Relaxed structures: Im-3m Nb(100) on P-1 HfZrO4(001) [baddeleyite (001)]

5 cells of Nb(100) on 2 of HfZrO4(001), with [012] along [1-10]; the film is strained by −0.3% and −1.8% in the plane and +1.4% along its normal. The learned potential PET-MAD placed the film on the substrate, for up to three pairs of terminations. DFT then relaxed up to 6 Å on each side of the interface, with the rest of the substrate held and the rest of the film rigid, and the same atoms of each slab alone.

The strained slab of Im-3m Nb(100) alone (Nb35), relaxed in r2SCAN+rVV10:
35
Lattice="-5.1058 5.1936 0 -5.1307 -5.1936 0 0 0 23.04" pbc="T T F"
Nb -4.459 -4.003 6.707
Nb -3.428 -0.887 6.707
Nb -6.496 0.152 6.707
Nb -2.397 2.229 6.707
Nb -5.465 3.268 6.707
Nb -5.478 -1.923 8.188
Nb -8.546 -0.884 8.188
Nb -1.378 0.154 8.188
Nb -4.447 1.193 8.188
Nb -7.515 2.232 8.188
Nb -4.459 -3.998 9.822
Nb -3.428 -0.882 9.822
Nb -6.497 0.157 9.822
Nb -2.397 2.234 9.822
Nb -5.466 3.273 9.822
Nb -5.477 -1.917 11.517
Nb -8.545 -0.879 11.517
Nb -1.377 0.16 11.517
Nb -4.446 1.199 11.517
Nb -7.514 2.238 11.517
Nb -4.458 -3.995 13.197
Nb -3.427 -0.879 13.197
Nb -6.495 0.16 13.197
Nb -2.396 2.237 13.197
Nb -5.464 3.276 13.197
Nb -5.479 -1.921 14.87
Nb -8.547 -0.882 14.87
Nb -1.379 0.157 14.87
Nb -4.447 1.195 14.87
Nb -7.516 2.234 14.87
Nb -4.461 -4.004 16.366
Nb -3.43 -0.888 16.366
Nb -6.498 0.151 16.366
Nb -2.399 2.228 16.366
Nb -5.467 3.267 16.366

The interface (Hf16Nb35O64Zr16), relaxed in r2SCAN+rVV10:
131
Lattice="-5.1058 5.1936 0 -5.1307 -5.1936 0 0 0 46.08" pbc="T T F"
O -7.01 -1.061 7.106
O -1.892 -1.061 7.106
O -4.662 -3.581 7.426
O -4.649 1.612 7.426
Hf -3.125 -2.327 8.03
Hf -3.113 2.866 8.03
Zr -5.858 0.219 8.234
Zr -0.74 0.219 8.234
O -4.362 -1.016 8.77
O -4.349 4.178 8.77
O -7.433 1.336 9.166
O -2.315 1.336 9.166
O -7.093 -1.351 9.688
O -1.974 -1.351 9.688
O -5.138 -4.221 10.205
O -5.126 0.973 10.205
Zr -8.574 -0.189 10.599
Zr -3.456 -0.189 10.599
Hf -6.318 -2.779 10.982
Hf -6.305 2.415 10.982
O -4.654 -1.647 11.346
O -4.642 3.546 11.346
O -7.881 1.329 11.932
O -2.763 1.329 11.932
O -7.433 -1.22 12.249
O -2.314 -1.22 12.249
O -5.581 -3.424 12.92
O -5.569 1.769 12.92
Hf -3.854 -2.354 13.197
Hf -3.841 2.839 13.197
Zr -6.75 0.25 13.625
Zr -1.632 0.25 13.625
O -5.022 -0.838 13.9
O -5.01 4.355 13.9
O -8.329 1.379 14.613
O -3.211 1.379 14.613
O -7.831 -1.323 14.829
O -2.713 -1.323 14.829
O -6.02 0.894 15.541
O -0.902 0.894 15.541
Zr -9.411 -0.194 15.816
Zr -4.292 -0.194 15.816
Hf -7.201 -2.783 16.244
Hf -7.189 2.41 16.244
O -5.474 -1.713 16.521
O -5.461 3.48 16.521
O -8.753 1.296 17.225
O -3.635 1.296 17.225
O -8.27 -1.251 17.441
O -3.152 -1.251 17.441
O -6.444 -3.435 18.144
O -6.431 1.758 18.144
Hf -4.716 -2.366 18.421
Hf -4.704 2.828 18.421
Zr -7.612 0.239 18.849
Zr -2.494 0.239 18.849
O -5.885 -0.85 19.124
O -5.872 4.344 19.124
O -4.086 -3.826 19.837
O -4.074 1.368 19.837
O -8.694 -1.334 20.052
O -3.575 -1.334 20.052
O -6.883 0.883 20.765
O -1.764 0.883 20.765
Zr -5.155 -0.206 21.04
Zr -5.142 4.988 21.04
Hf -2.945 -2.794 21.468
Hf -2.933 2.399 21.468
O -6.336 -1.725 21.745
O -6.324 3.469 21.745
O -4.503 -3.911 22.439
O -4.472 1.271 22.416
O -4.012 -1.27 22.698
O -4.009 3.93 22.701
O -7.259 1.687 23.349
O -2.146 1.71 23.346
Hf -5.559 2.791 23.639
Hf -5.604 -2.352 23.672
Zr -3.303 0.215 24.076
Zr -8.507 0.252 24.095
O -1.646 -0.984 24.449
O -6.845 -0.946 24.467
O -4.954 -3.814 25.02
O -4.841 1.367 24.963
O -4.449 -1.277 25.345
O -4.386 3.899 25.408
O -2.477 0.91 25.979
O -7.739 0.982 26.02
Zr -5.966 -0.001 26.263
Zr -0.927 -0.368 26.395
Hf -3.442 2.519 26.629
Hf -3.915 -2.775 26.657
O -2.252 -1.704 27.163
O -6.743 -1.741 27.293
O -4.971 1.318 27.506
O -5.194 -4.1 27.615
Nb -6.688 -3.371 29.065
Nb -5.768 -0.728 29.131
Nb -2.62 -1.433 29.202
Nb -9.156 0.22 29.169
Nb -4.759 2.396 29.213
Nb -4.705 -2.564 30.778
Nb -6.82 1.564 30.809
Nb -7.802 -1.52 30.885
Nb -0.656 -0.515 30.902
Nb -3.656 0.581 30.881
Nb -8.787 0.613 32.441
Nb -6.739 -3.504 32.49
Nb -2.658 -1.447 32.478
Nb -5.718 -0.397 32.491
Nb -4.679 2.66 32.533
Nb -4.661 -2.428 34.16
Nb -7.729 -1.39 34.16
Nb -0.561 -0.351 34.16
Nb -3.63 0.688 34.16
Nb -6.698 1.726 34.16
Nb -6.71 -3.467 35.84
Nb -2.611 -1.39 35.84
Nb -5.679 -0.351 35.84
Nb -8.747 0.688 35.84
Nb -4.648 2.765 35.84
Nb -4.662 -2.432 37.512
Nb -7.731 -1.393 37.512
Nb -0.563 -0.354 37.512
Nb -3.631 0.684 37.512
Nb -6.7 1.723 37.512
Nb -6.713 -3.476 39.009
Nb -2.614 -1.399 39.009
Nb -5.682 -0.36 39.009
Nb -8.751 0.679 39.009
Nb -4.651 2.756 39.009
